Relaxed structures from a DFT study of MoSi2 (I4/mmm); C11b structure, in uniaxial strain normal to (001)

They can include metastable forms, forms that only their symmetry keeps from distorting, and reference structures, such as a clean host or a free molecule. Many lattices were held, and may come from another functional.

The crystal (MoSi2), relaxed in r2SCAN with its uniaxial tensile strain held at 1.2% and no other strain:
{"group": "I4/mmm", "cell": {"a": 3.202, "c": 7.911}, "sites": [["Mo", "2a", 0, 0, 0], ["Si", "4e", 0, 0, 0.3356]]}

The crystal (MoSi2), relaxed in r2SCAN with its uniaxial tensile strain held at 3% and no other strain:
{"group": "I4/mmm", "cell": {"a": 3.202, "c": 8.052}, "sites": [["Mo", "2a", 0, 0, 0], ["Si", "4e", 0, 0, 0.3361]]}

The crystal (MoSi2), relaxed in r2SCAN with its uniaxial tensile strain held at 6% and no other strain:
{"group": "I4/mmm", "cell": {"a": 3.202, "c": 8.287}, "sites": [["Mo", "2a", 0, 0, 0], ["Si", "4e", 0, 0, 0.3377]]}

The crystal (MoSi2), relaxed in r2SCAN with its uniaxial tensile strain held at 9% and no other strain:
{"group": "I4/mmm", "cell": {"a": 3.202, "c": 8.521}, "sites": [["Mo", "2a", 0, 0, 0], ["Si", "4e", 0, 0, 0.3397]]}

The crystal (MoSi2), relaxed in r2SCAN with its uniaxial tensile strain held at 12% and no other strain:
{"group": "I4/mmm", "cell": {"a": 3.202, "c": 8.756}, "sites": [["Mo", "2a", 0, 0, 0], ["Si", "4e", 0, 0, 0.3425]]}

The crystal (MoSi2), relaxed in r2SCAN with its uniaxial tensile strain held at 15% and no other strain:
{"group": "I4/mmm", "cell": {"a": 3.202, "c": 8.99}, "sites": [["Mo", "2a", 0, 0, 0], ["Si", "4e", 0, 0, 0.3459]]}

The crystal (MoSi2), relaxed in r2SCAN with its uniaxial tensile strain held at 21% and no other strain:
{"group": "I4/mmm", "cell": {"a": 3.202, "c": 9.459}, "sites": [["Mo", "2a", 0, 0, 0], ["Si", "4e", 0, 0, 0.3539]]}

The crystal (MoSi2), relaxed in r2SCAN with its uniaxial tensile strain held at 18% and no other strain:
{"group": "I4/mmm", "cell": {"a": 3.202, "c": 9.225}, "sites": [["Mo", "2a", 0, 0, 0], ["Si", "4e", 0, 0, 0.3496]]}

The crystal (MoSi2), relaxed in PBEsol with its uniaxial tensile strain held at 1.2% and no other strain:
{"group": "I4/mmm", "cell": {"a": 3.192, "c": 7.917}, "sites": [["Mo", "2a", 0, 0, 0], ["Si", "4e", 0, 0, 0.3354]]}

The crystal (MoSi2), relaxed in PBEsol with its uniaxial tensile strain held at 3% and no other strain:
{"group": "I4/mmm", "cell": {"a": 3.192, "c": 8.058}, "sites": [["Mo", "2a", 0, 0, 0], ["Si", "4e", 0, 0, 0.3359]]}

The crystal (MoSi2), relaxed in PBEsol with its uniaxial tensile strain held at 6% and no other strain:
{"group": "I4/mmm", "cell": {"a": 3.192, "c": 8.293}, "sites": [["Mo", "2a", 0, 0, 0], ["Si", "4e", 0, 0, 0.3374]]}

The crystal (MoSi2), relaxed in PBEsol with its uniaxial tensile strain held at 9% and no other strain:
{"group": "I4/mmm", "cell": {"a": 3.192, "c": 8.528}, "sites": [["Mo", "2a", 0, 0, 0], ["Si", "4e", 0, 0, 0.3392]]}

The crystal (MoSi2), relaxed in PBEsol with its uniaxial tensile strain held at 12% and no other strain:
{"group": "I4/mmm", "cell": {"a": 3.192, "c": 8.762}, "sites": [["Mo", "2a", 0, 0, 0], ["Si", "4e", 0, 0, 0.3417]]}

The crystal (MoSi2), relaxed in PBEsol with its uniaxial tensile strain held at 15% and no other strain:
{"group": "I4/mmm", "cell": {"a": 3.192, "c": 8.997}, "sites": [["Mo", "2a", 0, 0, 0], ["Si", "4e", 0, 0, 0.3448]]}

The crystal (MoSi2), relaxed in PBEsol with its uniaxial tensile strain held at 21% and no other strain:
{"group": "I4/mmm", "cell": {"a": 3.192, "c": 9.466}, "sites": [["Mo", "2a", 0, 0, 0], ["Si", "4e", 0, 0, 0.3521]]}

The crystal (MoSi2), relaxed in PBEsol with its uniaxial tensile strain held at 18% and no other strain:
{"group": "I4/mmm", "cell": {"a": 3.192, "c": 9.232}, "sites": [["Mo", "2a", 0, 0, 0], ["Si", "4e", 0, 0, 0.3482]]}

The crystal (MoSi2), relaxed in RPBE with its uniaxial tensile strain held at 1.2% and no other strain:
{"group": "I4/mmm", "cell": {"a": 3.23, "c": 7.994}, "sites": [["Mo", "2a", 0, 0, 0], ["Si", "4e", 0, 0, 0.3354]]}

The crystal (MoSi2), relaxed in RPBE with its uniaxial tensile strain held at 3% and no other strain:
{"group": "I4/mmm", "cell": {"a": 3.23, "c": 8.136}, "sites": [["Mo", "2a", 0, 0, 0], ["Si", "4e", 0, 0, 0.3359]]}

The crystal (MoSi2), relaxed in RPBE with its uniaxial tensile strain held at 6% and no other strain:
{"group": "I4/mmm", "cell": {"a": 3.23, "c": 8.373}, "sites": [["Mo", "2a", 0, 0, 0], ["Si", "4e", 0, 0, 0.3373]]}

The crystal (MoSi2), relaxed in RPBE with its uniaxial tensile strain held at 9% and no other strain:
{"group": "I4/mmm", "cell": {"a": 3.23, "c": 8.61}, "sites": [["Mo", "2a", 0, 0, 0], ["Si", "4e", 0, 0, 0.3391]]}

The crystal (MoSi2), relaxed in RPBE with its uniaxial tensile strain held at 12% and no other strain:
{"group": "I4/mmm", "cell": {"a": 3.23, "c": 8.847}, "sites": [["Mo", "2a", 0, 0, 0], ["Si", "4e", 0, 0, 0.3417]]}

The crystal (MoSi2), relaxed in RPBE with its uniaxial tensile strain held at 15% and no other strain:
{"group": "I4/mmm", "cell": {"a": 3.23, "c": 9.084}, "sites": [["Mo", "2a", 0, 0, 0], ["Si", "4e", 0, 0, 0.3448]]}

The crystal (MoSi2), relaxed in RPBE with its uniaxial tensile strain held at 21% and no other strain:
{"group": "I4/mmm", "cell": {"a": 3.23, "c": 9.558}, "sites": [["Mo", "2a", 0, 0, 0], ["Si", "4e", 0, 0, 0.3524]]}

The crystal (MoSi2), relaxed in RPBE with its uniaxial tensile strain held at 18% and no other strain:
{"group": "I4/mmm", "cell": {"a": 3.23, "c": 9.321}, "sites": [["Mo", "2a", 0, 0, 0], ["Si", "4e", 0, 0, 0.3483]]}
